Relaxed structures from a DFT study of interstitial Ga in InGaZnO4 (P2/m)

They can include metastable forms and reference structures, such as a clean host or a free molecule. Learned potentials proposed many of the starting structures, and made any amorphous part.

A periodic cell (Ga25In24O96Zn24, charge +3), relaxed in r2SCAN:
169
Lattice="-9.5138 3.2959 -8.5977 -2.0024 -9.8877 8.5977 -7.7605 6.5918 8.5977" pbc="T T T"
O -11.469 4.915 -5.444
O -8.627 3.275 -5.332
In -7.642 1.654 -4.287
In -10.516 3.291 -4.312
In -10.511 -0.012 -4.169
O -6.669 0 -3.286
O -12.4 3.298 -3.279
O -9.564 1.682 -3.151
O -9.552 -1.673 -3.138
Ga -9.572 4.951 -1.396
Zn -12.461 0.002 -1.263
Zn -6.721 0.004 -1.309
Zn -12.48 3.298 -1.314
Zn -6.686 3.274 -1.344
Zn -12.48 6.589 -1.346
Ga -9.563 -1.646 -1.193
Ga -9.552 1.641 -1.224
Ga -3.828 1.654 -1.224
Ga -15.325 8.24 -1.211
O -10.478 0.006 -1.057
O -10.483 -3.299 -1.01
O -4.749 0.008 -0.991
O -10.46 3.34 -0.992
O -7.708 -1.641 -0.901
O -13.483 1.655 -0.922
O -7.711 1.652 -0.927
O -13.49 4.95 -0.93
O -9.552 -4.958 0.925
O -3.759 -1.652 0.916
O -9.555 -1.64 0.919
O -9.543 1.619 0.905
O -3.804 1.645 0.919
O -15.328 4.953 0.919
O -15.333 8.211 0.888
O -12.56 -3.305 1.035
O -6.788 -3.293 1.041
O -12.549 0.003 1.021
O -1.061 -0.042 0.981
O -12.581 3.299 1.017
O -6.758 3.275 0.986
O -12.592 6.594 1.004
O -6.797 0.013 1.076
Zn -10.637 3.2 1.134
O -9.514 4.957 1.11
Ga -7.697 -4.945 1.218
Ga -13.473 -1.648 1.213
Ga -7.706 -1.645 1.238
Ga -13.477 1.638 1.238
Ga -7.7 1.653 1.239
Ga -13.48 4.946 1.232
Zn -10.562 -6.598 1.309
Zn -10.575 -3.297 1.279
Zn -4.828 -3.325 1.341
Zn -10.582 -0.015 1.33
Zn -4.83 0.021 1.342
Ga -1.947 -1.657 1.368
Zn -16.306 6.582 1.396
O -7.544 4.931 3.104
O -7.693 -4.948 3.155
O -1.944 -1.689 3.225
O -13.476 -1.635 3.154
O -7.711 -1.644 3.177
O -13.461 1.655 3.177
O -7.74 1.713 3.203
O -10.639 3.229 3.22
O -13.446 4.948 3.179
In -9.594 4.993 3.195
O -10.688 6.717 3.177
O -13.49 8.244 3.164
O -10.61 -3.288 3.254
O -4.84 -3.289 3.299
O -10.619 0.011 3.303
O -4.849 -0.008 3.308
O -16.381 3.296 3.295
O -4.856 3.286 3.311
O -16.41 6.589 3.328
In -9.623 -4.942 4.222
In -12.521 -3.283 4.217
In -6.761 -6.588 4.293
In -3.891 -4.939 4.341
In -6.76 -3.296 4.295
In -15.389 -1.65 4.298
In -9.639 -1.652 4.287
In -12.522 0.001 4.298
In -6.765 -0.002 4.289
In -15.392 1.645 4.299
In -9.646 1.641 4.333
In -3.876 1.643 4.31
In -12.529 3.295 4.307
In -6.744 3.288 4.345
In -15.402 4.936 4.32
In -12.542 6.605 4.304
In -3.899 -1.653 4.361
O -8.673 -6.575 5.289
O -2.897 -6.601 5.321
O -11.565 -4.934 5.345
O -14.392 -3.302 5.293
O -8.674 -3.311 5.287
O -14.417 -0.004 5.31
O -8.658 0.003 5.308
O -14.419 3.295 5.317
O -5.81 -8.264 5.423
O -5.817 -4.946 5.424
O -2.92 -3.299 5.35
O -11.575 -1.665 5.409
O -5.827 -1.644 5.435
O -17.327 1.641 5.441
O -5.823 1.642 5.447
O -11.558 1.68 5.432
O -8.68 3.304 5.468
O -11.618 4.951 5.501
Zn -9.699 4.969 5.651
Zn -8.684 -3.279 7.248
Zn -2.94 -6.572 7.303
Ga -11.552 -1.632 7.328
Zn -14.457 -0.003 7.287
Zn -8.682 -0.042 7.28
Zn -14.488 3.294 7.294
Ga -5.817 -4.947 7.366
Ga -5.816 -1.664 7.376
Ga -11.577 1.645 7.373
Ga -5.815 1.609 7.38
Ga -17.312 1.662 7.382
Zn -8.634 6.702 7.423
O -6.728 -6.593 7.544
O -12.473 0.005 7.545
Ga -8.676 3.202 7.459
Ga -11.693 4.93 7.518
O -12.464 -3.321 7.591
O -6.728 -3.304 7.561
O -18.227 0.004 7.569
O -6.733 -0.016 7.595
O -9.684 1.666 7.603
O -12.516 3.268 7.611
O -6.809 3.271 7.562
O -9.702 4.839 7.587
O -3.979 -8.227 7.673
O -9.765 -4.943 7.667
O -3.971 -4.947 7.684
O -15.485 -1.654 7.662
O -9.715 -1.651 7.656
O -15.472 1.643 7.683
O -5.811 -4.95 9.52
O -5.804 -1.654 9.531
O -11.54 -1.605 9.489
O -11.516 1.648 9.496
O -8.805 3.286 9.53
O -8.767 -3.273 9.585
O -14.545 -0.009 9.613
O -8.808 0.008 9.63
Ga -9.59 -4.945 9.651
Zn -12.652 -3.175 9.697
Ga -3.968 -8.234 9.832
Ga -15.48 -1.638 9.826
Ga -9.704 -1.65 9.829
Zn -6.8 -6.595 9.931
Zn -6.801 -3.3 9.923
Zn -12.579 0.016 9.914
Zn -6.82 -0.013 9.915
Ga -9.715 1.616 9.94
O -9.727 -1.684 11.782
O -9.698 1.668 11.819
O -6.863 -3.301 11.903
O -12.611 0.017 11.889
In -8.742 -3.294 12.933
In -11.65 -1.626 12.909
In -8.756 -0.012 12.924
O -10.695 -3.322 13.923
O -7.836 -4.961 14.053

A periodic cell (Ga25In24O96Zn24, charge +1), relaxed in r2SCAN:
169
Lattice="-9.5138 3.2959 -8.5977 -2.0024 -9.8877 8.5977 -7.7605 6.5918 8.5977" pbc="T T T"
O -11.464 4.93 -5.404
O -8.615 3.309 -5.296
In -10.518 0.012 -4.307
In -7.635 1.661 -4.307
In -10.513 3.297 -4.289
O -6.673 0.01 -3.293
O -12.424 3.28 -3.285
O -9.561 -1.639 -3.202
O -9.564 1.658 -3.183
Ga -9.619 -1.64 -1.279
Zn -12.449 -0.001 -1.294
Zn -6.695 0.042 -1.327
Zn -12.446 3.303 -1.31
Zn -6.696 3.292 -1.295
Zn -12.459 6.572 -1.296
Ga -3.803 1.63 -1.235
Ga -9.575 1.657 -1.245
Ga -9.589 4.936 -1.216
Ga -15.335 8.235 -1.242
O -10.507 -3.292 -1.108
O -10.488 0.024 -1.078
O -4.72 0.005 -1.078
O -10.492 3.295 -1.014
O -7.736 -1.651 -0.945
O -7.737 1.672 -0.941
O -13.48 4.924 -0.912
O -13.41 1.655 -0.828
O -9.645 -4.948 0.814
O -9.646 -1.643 0.822
O -3.76 -1.579 0.86
O -6.768 0.052 0.934
O -9.555 1.636 0.928
O -15.313 8.263 0.917
Ga -7.799 -5.065 1.042
Ga -7.799 -1.524 1.043
O -1.023 0.002 1.017
O -3.784 1.626 0.956
O -9.573 4.946 0.953
O -15.301 4.968 0.959
O -12.553 6.585 1.02
O -12.546 -3.316 1.094
O -6.851 -3.295 1.067
Zn -4.651 -3.297 1.096
O -12.536 -0.004 1.09
O -12.549 3.307 1.089
O -6.793 3.299 1.066
Ga -1.927 -1.636 1.231
Ga -7.712 1.666 1.237
Ga -13.461 4.947 1.249
Zn -10.588 -6.598 1.332
Zn -10.586 -3.297 1.319
Ga -13.425 -1.655 1.279
Zn -10.578 0.011 1.344
Zn -4.821 0.005 1.316
Ga -13.429 1.646 1.27
Zn -10.573 3.288 1.314
Zn -16.335 6.611 1.299
O -7.861 -5.143 2.978
O -7.859 -1.447 2.982
O -4.587 -3.293 3.072
In -6.74 -3.294 3.161
O -13.474 -1.657 3.202
O -1.937 -1.633 3.169
O -13.478 1.641 3.191
O -7.701 1.641 3.175
O -13.461 4.96 3.187
O -7.706 4.96 3.178
O -13.463 8.237 3.171
O -10.566 -3.297 3.307
O -10.619 0 3.319
O -4.888 -0.043 3.301
O -16.364 3.287 3.286
O -10.603 3.289 3.293
O -4.842 3.284 3.298
O -16.376 6.611 3.278
O -10.629 6.598 3.301
In -6.77 -6.576 4.296
In -9.634 -4.943 4.33
In -3.87 -4.932 4.284
In -12.51 -3.308 4.305
In -15.396 -1.668 4.345
In -3.868 -1.659 4.292
In -9.633 -1.648 4.329
In -12.517 -0.004 4.321
In -6.767 -0.015 4.31
In -15.396 1.648 4.31
In -9.628 1.643 4.307
In -3.883 1.631 4.31
In -12.51 3.3 4.272
In -6.757 3.287 4.283
In -9.64 4.946 4.3
In -15.397 4.959 4.266
In -12.521 6.601 4.319
O -8.638 -6.567 5.324
O -2.916 -6.587 5.283
O -14.411 -3.32 5.323
O -2.927 -3.298 5.323
O -14.424 0.002 5.317
O -8.638 -0.026 5.331
O -14.415 3.309 5.287
O -8.651 3.294 5.295
O -5.814 -8.213 5.423
O -11.563 -4.946 5.442
O -11.565 -1.664 5.43
O -5.814 1.637 5.432
O -17.324 1.654 5.406
O -11.568 1.658 5.424
O -11.571 4.933 5.42
O -8.722 -3.296 5.497
O -5.752 -5.005 5.6
Ga -6.755 -3.299 5.554
O -5.752 -1.589 5.601
Zn -14.457 3.302 7.222
Zn -2.944 -6.607 7.261
Zn -14.46 -0.042 7.283
Zn -8.693 0.012 7.311
Ga -17.379 1.648 7.329
Ga -11.545 1.619 7.346
Zn -8.691 3.302 7.272
Ga -11.545 4.967 7.343
Zn -8.706 6.598 7.289
Ga -11.594 -1.65 7.369
Ga -5.806 1.673 7.37
Ga -5.737 -5.055 7.545
Zn -8.851 -3.292 7.482
O -6.689 -3.298 7.458
Ga -5.739 -1.54 7.544
O -18.251 -0.017 7.499
O -12.489 -0.009 7.533
O -12.484 -3.3 7.581
O -15.497 -1.679 7.638
O -15.494 1.659 7.65
O -9.698 1.66 7.645
O -12.486 3.294 7.593
O -6.727 3.299 7.583
O -9.7 4.941 7.642
O -3.965 -8.228 7.682
O -6.74 -6.64 7.656
O -9.755 -4.994 7.728
O -9.76 -1.591 7.727
O -6.733 0.049 7.654
O -3.892 -4.959 7.767
O -5.798 -4.922 9.535
O -5.802 -1.678 9.534
O -14.54 -0.056 9.526
O -11.518 1.577 9.458
O -8.786 -3.291 9.6
O -11.579 -1.654 9.555
O -8.788 0.005 9.648
O -8.8 3.303 9.625
Ga -3.945 -8.251 9.849
Ga -15.474 -1.675 9.833
Ga -9.731 -1.621 9.85
Ga -9.686 1.649 9.832
Zn -6.822 -6.627 9.929
Ga -9.73 -4.959 9.854
Zn -12.59 -3.3 9.922
Zn -12.589 -0.009 9.9
Zn -6.819 0.034 9.92
Zn -6.833 -3.301 10.009
O -9.712 -1.656 11.772
O -9.694 1.649 11.768
O -6.866 -3.311 11.931
O -12.654 0.049 11.882
In -8.776 -3.301 12.935
In -11.656 -1.637 12.882
In -8.761 0.003 12.883
O -10.686 -3.281 13.903
O -7.821 -4.967 14.013
